Relaxed crystal structures

RbK2Tl2Cl5 (Immm), relaxed in r2SCAN+rVV10:
{"group": "Immm", "cell": {"a": 4.465, "b": 6.347, "c": 22.55}, "sites": [["Rb", "2a", 0, 0, 0], ["K", "4i", 0, 0, 0.2009], ["Tl", "4i", 0, 0, 0.3978], ["Cl", "2d", 0.5, 0, 0.5], ["Cl", "4j", 0.5, 0, 0.1051], ["Cl", "4j", 0.5, 0, 0.297]]}

RbTlCl2 (P4/mmm), relaxed in r2SCAN+rVV10:
{"group": "P4/mmm", "cell": {"a": 3.838, "c": 7.686}, "sites": [["Tl", "1a", 0, 0, 0], ["Rb", "1b", 0, 0, 0.5], ["Cl", "2h", 0.5, 0.5, 0.2476]]}

RbTl2BrCl2 (P4/mmm), relaxed in r2SCAN+rVV10:
{"group": "P4/mmm", "cell": {"a": 3.873, "c": 11.65}, "sites": [["Rb", "1b", 0, 0, 0.5], ["Tl", "2g", 0, 0, 0.1725], ["Br", "1c", 0.5, 0.5, 0], ["Cl", "2h", 0.5, 0.5, 0.3345]]}

RbTlCl2 (P4/mmm), relaxed in r2SCAN+rVV10:
{"group": "P4/mmm", "cell": {"a": 5.427, "c": 3.829}, "sites": [["Tl", "1a", 0, 0, 0], ["Rb", "1c", 0.5, 0.5, 0], ["Cl", "2e", 0, 0.5, 0.5]]}

Rb3TlCl4 (Im-3m), relaxed in r2SCAN+rVV10:
{"group": "Im-3m", "cell": {"a": 7.718}, "sites": [["Tl", "2a", 0, 0, 0], ["Rb", "6b", 0, 0.5, 0.5], ["Cl", "8c", 0.25, 0.25, 0.25]]}

RbTlCl2 (P4/mmm), relaxed in r2SCAN+rVV10:
{"group": "P4/mmm", "cell": {"a": 4.559, "c": 6.433}, "sites": [["Tl", "1a", 0, 0, 0], ["Rb", "1d", 0.5, 0.5, 0.5], ["Cl", "1c", 0.5, 0.5, 0], ["Cl", "1b", 0, 0, 0.5]]}

Rb2AuCl (P4/mmm), relaxed in r2SCAN:
{"group": "P4/mmm", "cell": {"a": 5.737, "c": 3.98}, "sites": [["Au", "1a", 0, 0, 0], ["Cl", "1c", 0.5, 0.5, 0], ["Rb", "2e", 0, 0.5, 0.5]]}

Rb4AuCl3 (P4/mmm), relaxed in r2SCAN+rVV10:
{"group": "P4/mmm", "cell": {"a": 7.889, "c": 3.9}, "sites": [["Au", "1a", 0, 0, 0], ["Cl", "1c", 0.5, 0.5, 0], ["Cl", "2f", 0, 0.5, 0], ["Rb", "4k", 0.2566, 0.2566, 0.5]]}

Rb3AuCl2 (P63/mcm), relaxed in r2SCAN+rVV10:
{"group": "P6_3/mcm", "cell": {"a": 7.946, "c": 8.022}, "sites": [["Au", "2b", 0, 0, 0], ["Cl", "4d", "1/3", "2/3", 0], ["Rb", "6g", 0.352, 0, 0.25]]}

Rb3KAuCl3 (Amm2), relaxed in r2SCAN+rVV10:
{"group": "Amm2", "cell": {"a": 3.861, "b": 11.086, "c": 11.032}, "sites": [["Au", "2a", 0, 0, 0], ["Cl", "2a", 0, 0, 0.4895], ["Cl", "4d", 0, 0.2457, 0.2438], ["K", "2b", 0.5, 0, 0.2526], ["Rb", "2b", 0.5, 0, 0.7382], ["Rb", "4e", 0.5, 0.2563, -0.006]]}
